Relaxed point defects in Sr3ZrSi2O9 (P21/c)

Each is one defect in a periodic cell, named by the atoms that it adds and removes. Nearby atoms may have rearranged, and its site needn't be the most stable one. Unless it was free, the lattice is the bulk crystal's, which may come from another functional.

As in place of one Si atom (AsO72Si15Sr24Zr8, atomic moments summing to 0.7 μB), loosely relaxed in HSE06:
120
Lattice="3.8178 0 -10.4225 7.5675 -10.9372 -0.0623 -7.5675 -10.9372 0.0623" pbc="T T T"
O 4.409 -8.134 -10.357
O 4.449 -19.093 -10.348
O 1.415 -7.948 -10.178
O 8.988 -7.931 -10.236
Zr 4.748 -15.214 -9.823
Zr 4.755 -4.272 -9.803
Sr 0.974 -15.119 -9.651
O 1.064 -10.635 -9.647
Sr 0.957 -4.189 -9.623
O 8.646 -10.406 -9.392
O 6.692 -8.634 -9.365
O 3.115 -16.44 -9.315
O -0.833 -8.78 -9.35
O 3.124 -5.496 -9.305
O 6.296 -16.246 -9.176
O 6.306 -5.315 -9.173
Si 8.315 -8.863 -9.096
Si 5.064 -8.73 -9.003
As 0.911 -9.011 -8.906
Si -2.462 -8.775 -8.937
Sr 6.664 -11.806 -8.789
Sr -0.93 -11.869 -8.749
O 4.706 -10.285 -8.739
Sr 2.899 -11.965 -8.583
O -2.869 -10.313 -8.65
Sr 2.868 -0.993 -8.594
O 4.676 -13.822 -8.109
O 4.687 -2.881 -8.105
O 0.948 -13.352 -7.961
O 8.481 -13.322 -8.019
O 4.859 -18.819 -7.675
O 4.793 -7.864 -7.667
O 1.065 -19.282 -7.529
O 0.867 -8.027 -7.348
Sr 2.869 -17.404 -7.04
Sr 2.865 -6.412 -6.988
O 1.026 -15.763 -6.872
Sr 6.648 -6.358 -6.906
O 1.04 -4.789 -6.883
Sr -0.936 -6.299 -6.825
Si 4.975 -14.319 -6.593
Si 0.682 -14.205 -6.616
Si 0.659 -3.246 -6.616
Si -2.562 -14.322 -6.53
O -0.516 -10.762 -6.512
O 7.008 -10.783 -6.517
O 4.612 -15.848 -6.273
O -0.944 -14.081 -6.261
O 6.6 -14.123 -6.312
O -4.947 -10.976 -6.253
O 2.62 -10.94 -6.316
O 4.687 -4.927 -6.286
Sr 4.779 -9.642 -5.987
Sr -2.781 -9.656 -5.933
Zr 8.563 -9.744 -5.885
Zr 0.991 -9.71 -5.79
O 4.324 -13.345 -5.479
O -3.245 -13.386 -5.406
O 1.343 -13.602 -5.266
O 1.31 -2.649 -5.261
O 2.502 -19.187 -5.17
O 2.522 -8.257 -5.147
O 7.072 -8.477 -5.023
O -0.517 -8.546 -4.879
Zr 2.83 -12.107 -4.6
Sr 6.611 -12.217 -4.48
Zr -4.742 -12.127 -4.536
Sr -0.938 -12.208 -4.434
O 8.763 -10.896 -4.169
O -0.82 -16.939 -4.112
O 1.199 -10.883 -4.099
O -2.795 -7.791 -4.06
O 4.795 -7.777 -4.131
O -0.838 -6.021 -4.116
O 4.382 -11.07 -3.959
O -3.18 -11.094 -3.927
Si 6.416 -7.543 -3.875
Si 3.141 -18.602 -3.802
Si 3.167 -7.666 -3.787
Si -1.177 -7.557 -3.79
Sr 4.757 -15.525 -3.552
O 2.811 -17.045 -3.533
Sr -2.797 -15.513 -3.495
O 2.818 -6.11 -3.526
Sr 0.985 -15.417 -3.397
Sr 0.971 -4.484 -3.407
O 2.778 -13.514 -2.897
O 2.768 -2.642 -2.922
O -0.946 -14.01 -2.766
O -0.968 -3.071 -2.74
O 2.882 -8.527 -2.451
O -4.719 -8.53 -2.41
O -0.827 -18.998 -2.308
O -0.847 -8.043 -2.279
Sr 0.943 -20.891 -1.812
Sr 0.933 -9.944 -1.807
O -0.891 -11.59 -1.743
O 6.669 -11.584 -1.75
Sr -2.865 -10.057 -1.7
Sr 4.725 -10.045 -1.703
Si 6.332 -13.139 -1.467
Si -1.233 -13.137 -1.435
Si -4.483 -13.041 -1.36
Si 3.088 -13.007 -1.387
O -2.447 -16.569 -1.242
O -2.466 -5.632 -1.219
O 0.733 -16.38 -1.106
O -2.862 -13.277 -1.102
O 4.706 -13.248 -1.103
O -4.849 -11.503 -1.11
O 2.753 -11.465 -1.089
O 0.725 -5.426 -1.105
Sr 2.881 -6.747 -0.777
Sr 2.875 -17.73 -0.747
Zr -0.894 -17.603 -0.604
Zr -0.887 -6.646 -0.604
O 2.414 -13.942 -0.252
O -5.137 -13.957 -0.192
O -0.575 -13.716 -0.07
O -0.567 -2.784 -0.05

As in place of one Si atom (AsO72Si15Sr24Zr8, charge -1), loosely relaxed in HSE06:
120
Lattice="3.8178 0 -10.4225 7.5675 -10.9372 -0.0623 -7.5675 -10.9372 0.0623" pbc="T T T"
O 4.416 -8.137 -10.371
O 8.835 -7.864 -10.268
O 3.976 -19.206 -10.249
O 1.432 -7.898 -10.228
Zr 4.767 -15.254 -9.845
O -1.202 -8.999 -9.764
Zr 4.75 -4.259 -9.795
Sr 0.925 -15.11 -9.62
Sr 0.95 -4.186 -9.648
O 1.378 -10.438 -9.406
O 8.681 -10.387 -9.413
O 6.662 -8.72 -9.381
O 3.1 -16.413 -9.328
O 3.106 -5.508 -9.329
O 6.319 -16.27 -9.175
O 6.281 -5.325 -9.156
Si 8.29 -8.855 -9.113
Si -2.62 -8.843 -9.008
Si 5.045 -8.744 -8.995
As 1.954 -8.885 -8.855
Sr 6.696 -11.777 -8.801
Sr -0.778 -11.42 -8.804
O 4.716 -10.308 -8.706
Sr 2.864 -1.044 -8.56
Sr 2.976 -12.076 -8.508
O -2.995 -10.346 -8.487
O 4.752 -13.865 -8.124
O 4.578 -2.973 -8.067
O 8.45 -13.359 -8.014
O 0.894 -13.285 -7.964
O 4.867 -18.821 -7.745
O 4.866 -7.848 -7.659
O 1.045 -19.276 -7.545
O 0.873 -8.374 -7.518
Sr 2.889 -17.396 -7.062
Sr 2.904 -6.399 -6.988
O 1.041 -15.717 -6.934
Sr -0.892 -6.437 -6.895
Sr 6.665 -6.325 -6.886
O 1.026 -4.826 -6.866
Si 5.013 -14.353 -6.599
Si 0.648 -14.172 -6.636
Si 0.66 -3.274 -6.598
Si -2.596 -14.34 -6.496
O 7.004 -10.783 -6.513
O -0.577 -10.798 -6.401
O 4.685 -15.894 -6.302
O -0.972 -14.133 -6.259
O 2.598 -10.941 -6.317
O 6.615 -14.112 -6.25
O -4.979 -10.991 -6.23
O 4.656 -4.942 -6.207
Sr -2.821 -9.658 -5.973
Sr 4.772 -9.642 -6.001
Zr 8.559 -9.741 -5.878
Zr 0.949 -9.728 -5.797
O 4.283 -13.38 -5.528
O -3.236 -13.372 -5.369
O 1.309 -13.591 -5.273
O 1.342 -2.666 -5.262
O 2.517 -19.203 -5.211
O 2.497 -8.239 -5.178
O -0.502 -8.456 -4.956
O 7.067 -8.452 -5.04
Zr 2.815 -12.111 -4.607
Sr 6.622 -12.194 -4.472
Zr -4.745 -12.101 -4.501
Sr -0.983 -12.213 -4.406
O 4.776 -7.758 -4.173
O -0.826 -16.925 -4.105
O 1.196 -10.898 -4.082
O 8.754 -10.87 -4.139
O -2.789 -7.755 -4.104
O -0.828 -5.989 -4.084
O 4.381 -11.085 -3.976
Si 3.143 -18.569 -3.855
O -3.203 -11.056 -3.888
Si 6.397 -7.531 -3.89
Si 3.148 -7.66 -3.813
Si -1.177 -7.531 -3.817
O 2.8 -17.004 -3.692
Sr 4.755 -15.519 -3.586
Sr -2.814 -15.508 -3.472
O 2.797 -6.108 -3.537
Sr 0.984 -15.42 -3.373
Sr 0.975 -4.463 -3.406
O 2.787 -13.517 -2.911
O 2.788 -2.624 -2.897
O -0.949 -14.008 -2.732
O -0.973 -3.054 -2.747
O 2.877 -8.535 -2.483
O -4.725 -8.464 -2.449
O -0.872 -18.995 -2.326
O -0.848 -8.06 -2.318
O 6.687 -11.569 -1.756
Sr 0.933 -9.953 -1.807
Sr 0.98 -20.841 -1.723
O -0.922 -11.575 -1.713
Sr 4.739 -10.031 -1.699
Sr -2.894 -9.99 -1.562
Si 6.338 -13.121 -1.472
Si -1.229 -13.13 -1.403
Si 3.092 -13.012 -1.399
Si -4.468 -13.048 -1.325
O -2.475 -5.614 -1.261
O -2.509 -16.536 -1.238
O 0.743 -16.452 -1.096
O 4.711 -13.222 -1.108
O -4.797 -11.504 -1.064
O 2.744 -11.474 -1.09
O 0.735 -5.404 -1.118
O -2.851 -13.284 -1.041
Sr 2.858 -6.762 -0.777
Zr -0.89 -6.611 -0.666
Sr 2.935 -17.848 -0.62
Zr -0.956 -17.608 -0.603
O 2.424 -13.975 -0.286
O -5.152 -13.977 -0.197
O -0.537 -13.713 -0.058
O -0.575 -2.782 -0.058

As in place of one Si atom (AsO72Si15Sr24Zr8, charge -2, atomic moments summing to 0.6 μB), relaxed in HSE06:
120
Lattice="3.8178 0 -10.4225 7.5675 -10.9372 -0.0623 -7.5675 -10.9372 0.0623" pbc="T T T"
O 4.43 -8.15 -10.379
O 8.815 -7.848 -10.266
O 3.925 -19.218 -10.235
O 1.468 -7.925 -10.193
Zr 4.755 -15.238 -9.826
O -1.253 -9.019 -9.803
Zr 4.745 -4.281 -9.815
Sr 0.916 -15.112 -9.625
Sr 0.959 -4.186 -9.628
O 1.309 -10.437 -9.503
O 8.686 -10.384 -9.418
O 6.661 -8.735 -9.372
O 3.088 -16.407 -9.321
O 3.106 -5.497 -9.322
O 6.312 -16.244 -9.163
O 6.286 -5.333 -9.164
Si 8.289 -8.854 -9.114
Si -2.648 -8.846 -9.008
Si 5.038 -8.754 -8.999
Sr 6.686 -11.773 -8.801
Sr -0.796 -11.441 -8.828
O 4.715 -10.315 -8.706
As 1.877 -8.96 -8.67
Sr 2.87 -1.045 -8.554
Sr 2.933 -12.029 -8.526
O -3.006 -10.347 -8.47
O 4.693 -13.857 -8.086
O 4.61 -2.96 -8.085
O 0.884 -13.299 -7.962
O 8.456 -13.338 -8.005
O 4.858 -18.812 -7.757
O 4.867 -7.857 -7.662
O 1.051 -19.281 -7.545
O 0.768 -8.093 -7.526
Sr 2.88 -17.403 -7.053
Sr 2.867 -6.422 -7.019
O 1.03 -15.731 -6.941
Sr -0.901 -6.404 -6.864
Sr 6.649 -6.328 -6.893
O 1.047 -4.8 -6.871
Si 4.993 -14.36 -6.57
Si 0.651 -14.183 -6.63
Si 0.66 -3.26 -6.594
Si -2.592 -14.338 -6.511
O -0.563 -10.797 -6.456
O 7.013 -10.789 -6.507
O 4.655 -15.903 -6.298
O 6.61 -14.133 -6.275
O 2.723 -11.069 -6.288
O -0.97 -14.141 -6.242
O -4.975 -10.99 -6.227
O 4.648 -4.94 -6.234
Sr 4.762 -9.665 -6.005
Sr -2.78 -9.642 -5.971
Zr 1.007 -9.721 -5.946
Zr 8.566 -9.741 -5.873
O -3.248 -13.371 -5.393
O 4.331 -13.432 -5.426
O 1.32 -13.619 -5.267
O 2.521 -19.208 -5.199
O 2.535 -8.27 -5.207
O 1.32 -2.65 -5.248
O -0.513 -8.458 -4.995
O 7.08 -8.449 -5.038
Zr 2.822 -12.11 -4.577
Sr 6.616 -12.209 -4.466
Zr -4.73 -12.096 -4.497
Sr -0.936 -12.18 -4.426
O 4.79 -7.753 -4.179
O -0.824 -16.919 -4.115
O 1.215 -10.912 -4.114
O 8.762 -10.868 -4.137
O -2.786 -7.737 -4.099
O -0.82 -5.984 -4.106
O -3.189 -11.056 -3.898
O 4.41 -11.085 -3.939
Si 6.407 -7.525 -3.894
Si 3.149 -18.56 -3.848
Si 3.158 -7.669 -3.839
Si -1.159 -7.535 -3.847
O 2.792 -16.997 -3.706
Sr 4.749 -15.523 -3.576
O 2.792 -6.118 -3.578
Sr -2.817 -15.506 -3.496
Sr 0.985 -15.417 -3.365
Sr 0.97 -4.477 -3.39
O 2.788 -13.567 -2.864
O 2.812 -2.648 -2.911
O -0.96 -14.001 -2.753
O -0.973 -3.056 -2.727
O 2.888 -8.53 -2.501
O -4.716 -8.44 -2.432
O -0.862 -18.978 -2.327
O -0.832 -8.045 -2.338
Sr 0.932 -9.944 -1.875
Sr 0.996 -20.825 -1.717
O -0.913 -11.573 -1.735
O 6.702 -11.569 -1.737
Sr 4.744 -10.035 -1.702
Si 6.34 -13.117 -1.456
Sr -2.872 -9.965 -1.522
Si -1.227 -13.124 -1.42
Si 3.092 -13.012 -1.374
O -2.512 -16.537 -1.252
Si -4.461 -13.054 -1.341
O -2.487 -5.615 -1.242
O 0.747 -16.443 -1.076
O 4.715 -13.205 -1.079
O -4.805 -11.512 -1.101
O 2.743 -11.466 -1.107
O 0.731 -5.425 -1.112
O -2.845 -13.276 -1.04
Sr 2.841 -6.773 -0.78
Zr -0.959 -17.597 -0.598
Zr -0.933 -6.667 -0.625
Sr -4.584 -6.921 -0.502
O -5.149 -13.984 -0.215
O 2.431 -13.935 -0.22
O -0.53 -13.707 -0.077
O -0.572 -2.783 -0.044

As in place of one Si atom (AsO72Si15Sr24Zr8, charge -3), relaxed in HSE06:
120
Lattice="3.8178 0 -10.4225 7.5675 -10.9372 -0.0623 -7.5675 -10.9372 0.0623" pbc="T T T"
O 4.424 -8.179 -10.362
O 8.808 -7.839 -10.26
O 3.911 -19.213 -10.201
O 1.387 -7.949 -10.049
Zr 4.754 -15.228 -9.87
O 1.647 -10.661 -9.861
O -1.257 -8.993 -9.803
Zr 4.729 -4.286 -9.812
Sr 0.9 -15.094 -9.65
Sr 0.956 -4.176 -9.593
O 8.716 -10.373 -9.425
O 6.656 -8.755 -9.368
O 3.084 -16.389 -9.334
O 3.096 -5.487 -9.276
O 6.298 -16.229 -9.182
O 6.28 -5.324 -9.153
Si 8.284 -8.852 -9.114
Si -2.646 -8.834 -8.987
Si 5.015 -8.785 -8.975
Sr 6.722 -11.741 -8.832
Sr -0.584 -11.248 -8.823
O 4.77 -10.354 -8.654
As 1.769 -9.212 -8.745
Sr 3.019 -12.091 -8.507
O -2.983 -10.34 -8.467
Sr 2.915 -1.044 -8.542
O 4.712 -13.903 -8.124
O 4.556 -3.01 -8.081
O 0.898 -13.289 -7.984
O 8.445 -13.282 -7.996
O 4.864 -18.793 -7.739
O 4.886 -7.857 -7.655
O 1.045 -19.277 -7.545
Sr 2.866 -17.392 -7.073
O 1.018 -15.717 -6.951
Sr 2.816 -6.483 -6.983
O 0.817 -7.759 -6.92
Sr 6.637 -6.324 -6.886
O 1.064 -4.739 -6.902
Sr -0.937 -6.275 -6.824
Si 0.637 -14.166 -6.653
Si 4.968 -14.329 -6.579
Si 0.649 -3.223 -6.596
Si -2.61 -14.351 -6.508
O 7.02 -10.792 -6.507
O -0.619 -10.736 -6.451
O 6.591 -14.159 -6.282
O -0.985 -14.114 -6.278
O 2.628 -10.951 -6.347
O 4.568 -15.839 -6.217
O -4.987 -10.976 -6.232
O 4.664 -4.949 -6.185
Sr -2.779 -9.638 -5.958
Sr 4.742 -9.64 -5.995
Zr 0.939 -9.527 -6.035
Zr 8.556 -9.739 -5.868
O 4.322 -13.296 -5.531
O -3.284 -13.37 -5.413
O 1.311 -13.593 -5.295
O 2.488 -19.172 -5.199
O 1.271 -2.623 -5.232
O 2.648 -8.369 -5.118
O 7.068 -8.453 -5.032
O -0.586 -8.672 -4.743
Zr 2.768 -12.025 -4.633
Sr 6.588 -12.193 -4.477
Zr -4.751 -12.1 -4.51
Sr -0.913 -12.137 -4.466
O -0.777 -16.918 -4.117
O 1.215 -10.895 -4.107
O 8.752 -10.856 -4.129
O -2.829 -7.711 -4.07
O 4.824 -7.715 -4.067
O -0.822 -6.052 -4.079
O -3.217 -11.056 -3.915
O 4.389 -11.054 -3.949
Si 6.446 -7.517 -3.87
Si 3.107 -18.55 -3.834
Si 3.185 -7.694 -3.772
Si -1.205 -7.584 -3.756
O 2.764 -16.988 -3.656
Sr 4.746 -15.561 -3.538
Sr -2.822 -15.541 -3.505
O 2.77 -6.147 -3.535
Sr 0.989 -15.381 -3.381
Sr 0.956 -4.509 -3.362
O 2.797 -13.533 -2.913
O 2.784 -2.643 -2.938
O -0.981 -14.047 -2.803
O -0.993 -3.067 -2.74
O -4.757 -8.455 -2.435
O 2.899 -8.539 -2.424
O -0.787 -18.973 -2.312
O -0.947 -8.049 -2.219
O -0.901 -11.618 -1.903
Sr 0.896 -9.946 -1.897
O 6.696 -11.577 -1.76
Sr 0.995 -20.841 -1.685
Sr 4.736 -10.04 -1.705
Sr -2.847 -10 -1.648
Si -1.236 -13.136 -1.488
Si 6.331 -13.122 -1.469
Si -4.471 -13.07 -1.363
Si 3.087 -13.003 -1.413
O -2.514 -16.547 -1.252
O -2.509 -5.652 -1.183
O 0.733 -16.45 -1.098
O -2.851 -13.304 -1.098
O 4.708 -13.203 -1.095
O -4.811 -11.53 -1.103
O 2.738 -11.463 -1.109
O 0.677 -5.47 -1.083
Sr 2.816 -6.782 -0.747
Sr 2.965 -17.861 -0.571
Zr -0.964 -17.603 -0.596
Zr -0.972 -6.718 -0.503
O -5.16 -14.048 -0.279
O 2.425 -13.948 -0.279
O -0.517 -13.697 -0.143
O -0.579 -2.781 -0.057
